Relaxed surfaces of SrNi2GeAs (I4mm)

Miller indices refer to the conventional cell with roughly a = 4.1 Å, c = 10.1 Å. A slab's termination, or an adsorbate's site, needn't be the most stable one. Unless it was free, the lattice is the bulk crystal's, which may come from another functional.

A (103) slab (6 As, 6 Ge, 12 Ni and 6 Sr atoms), relaxed in PBEsol with the first 10 atoms held:
30
Lattice="4.1186 0 0 -2.0593 7.9849 0 0 0 29.7514" pbc="T T F"
Ni 0 3.205 12.919
As 0 0.895 13.348
Sr 0 6.411 13.583
Ge 2.059 3.922 13.795
Ni 2.059 1.611 14.223
Ni 0 0.018 15.528
As 2.059 5.693 15.957
Sr 0 3.224 16.193
Ge 2.059 0.735 16.404
Ni 0 6.41 16.833
Ni 2.059 1.465 8.151
Sr 2.059 4.846 8.335
As 0 7.187 8.294
Ge 0 2.394 8.422
Ni 0 0.084 8.878
Ni 0 6.197 10.448
As 0 3.926 10.68
Sr 2.059 1.538 10.995
Ge 2.059 7.067 11.087
Ni 2.059 4.743 11.565
Ni 2.059 4.832 18.19
As 2.059 2.509 18.678
Sr 0 0.077 18.764
Ge 0 5.657 19.053
Ni 0 3.375 19.298
Ni 2.059 1.457 20.847
As 0 7.158 21.32
Ge 0 2.363 21.447
Sr 2.059 4.768 21.419
Ni 0 0.086 21.626

A (001) slab (3 As, 3 Ge, 6 Ni and 3 Sr atoms), relaxed in PBEsol with the first 5 atoms held:
15
Lattice="4.1186 0 0 0 4.1186 0 0 0 29.1632" pbc="T T F"
Sr 2.059 2.059 12.759
As 0 0 14.141
Ni 2.059 0 15.272
Ni 0 2.059 15.272
Ge 2.059 2.059 16.404
Sr 0 0 7.865
As 2.059 2.059 9.03
Ni 2.059 0 10.235
Ni 0 2.059 10.235
Ge 0 0 11.388
Sr 0 0 17.826
As 2.059 2.059 19.274
Ni 2.059 0 20.364
Ni 0 2.059 20.364
Ge 0 0 21.439

A (105) slab (12 As, 12 Ge, 24 Ni and 12 Sr atoms), relaxed in PBEsol with the first 22 atoms held:
60
Lattice="8.2372 0 0 -2.0593 11.4721 0 0 0 26.297" pbc="T T F"
Sr 2.059 4.079 11.332
Sr 6.178 4.079 11.332
As 0 6.537 11.665
As 4.119 6.537 11.665
Ni 0 8.884 11.772
Ni 4.119 8.884 11.772
Ni 2.059 7.036 12.68
Ni 6.178 7.036 12.68
Ge 2.059 9.384 12.788
Ge 6.178 9.384 12.788
Sr 2.059 0.383 13.148
Sr 6.178 0.383 13.148
As 0 2.841 13.481
As 4.119 2.841 13.481
Ni 0 5.188 13.588
Ni 4.119 5.188 13.588
Ni 2.059 3.34 14.496
Ni 6.178 3.34 14.496
Ge 2.059 5.687 14.604
Ge 6.178 5.687 14.604
Sr 0 8.158 14.965
Sr 4.119 8.158 14.965
Sr -0.001 0.118 7.873
As 2.065 2.343 8.268
As 6.161 2.341 8.265
Ni 2.055 4.593 8.54
Ni 6.175 4.593 8.538
Ni -0.006 3.104 8.959
Ni 4.113 3.098 8.958
Ge -0.002 5.438 9.009
Ge 4.114 5.437 8.988
Sr 2.06 7.801 9.504
Sr 6.175 7.756 9.567
As -0.017 10.096 9.75
As 4.136 10.098 9.751
Ni 2.083 0.879 10.102
Ni 6.169 0.881 10.103
Ni 2.06 10.701 10.806
Ni 6.178 10.704 10.847
Ge 0.006 1.611 10.882
Ge 4.124 1.617 10.877
Ni 0.001 1.502 15.424
As 2.064 10.591 15.356
As 6.183 10.608 15.43
Ni 4.12 1.509 15.452
Ni 0.039 11.308 16.167
Ni 4.091 11.308 16.165
Ge 2.054 2.11 16.507
Ge 6.185 2.11 16.508
Sr -0.004 4.493 16.748
Sr 4.121 4.456 16.802
Ni 2.055 9.09 17.23
As 2.059 6.768 17.265
As 6.174 6.787 17.274
Ni 6.173 9.108 17.302
Ni 0.004 7.609 17.78
Ni 4.109 7.609 17.777
Ge 0.033 9.878 18.024
Ge 4.077 9.878 18.023
Sr -0.001 0.675 18.429

A (102) slab (7 As, 7 Ge, 14 Ni and 7 Sr atoms), relaxed in PBEsol with the first 13 atoms held:
35
Lattice="4.1186 0 0 0 13.0468 0 0 0 26.411" pbc="T T F"
Sr 2.059 0.023 11.618
Ni 2.059 3.273 11.608
Ni 2.059 9.796 11.608
Ge 0 10.674 12.323
As 2.059 7.618 12.491
Ni 0 1.973 13.205
Sr 0 5.246 13.215
Ni 0 8.496 13.205
Ge 2.059 2.85 13.92
As 0 12.842 14.088
Ni 2.059 0.672 14.802
Ni 2.059 7.196 14.802
Sr 2.059 10.47 14.812
As 0 5.196 7.752
Sr 2.059 2.716 8.359
Ni 2.059 5.617 8.606
Ni 2.059 12.404 8.868
Ge 0 0.308 9.02
As 2.059 10.199 9.329
Sr 0 7.862 9.782
Ni 0 4.622 10.027
Ni 0 11.151 9.951
As 0 2.385 10.867
Ge 2.059 5.467 10.86
Ge 0 8.104 15.541
As 2.059 5.004 15.58
Ni 0 5.887 16.391
Ni 0 12.337 16.455
Sr 0 2.655 16.596
Ge 2.059 0.257 17.074
As 0 10.155 17.421
Ni 2.059 11.102 17.573
Ni 2.059 4.949 17.819
Sr 2.059 7.837 18.071
Ge 0 5.32 18.7
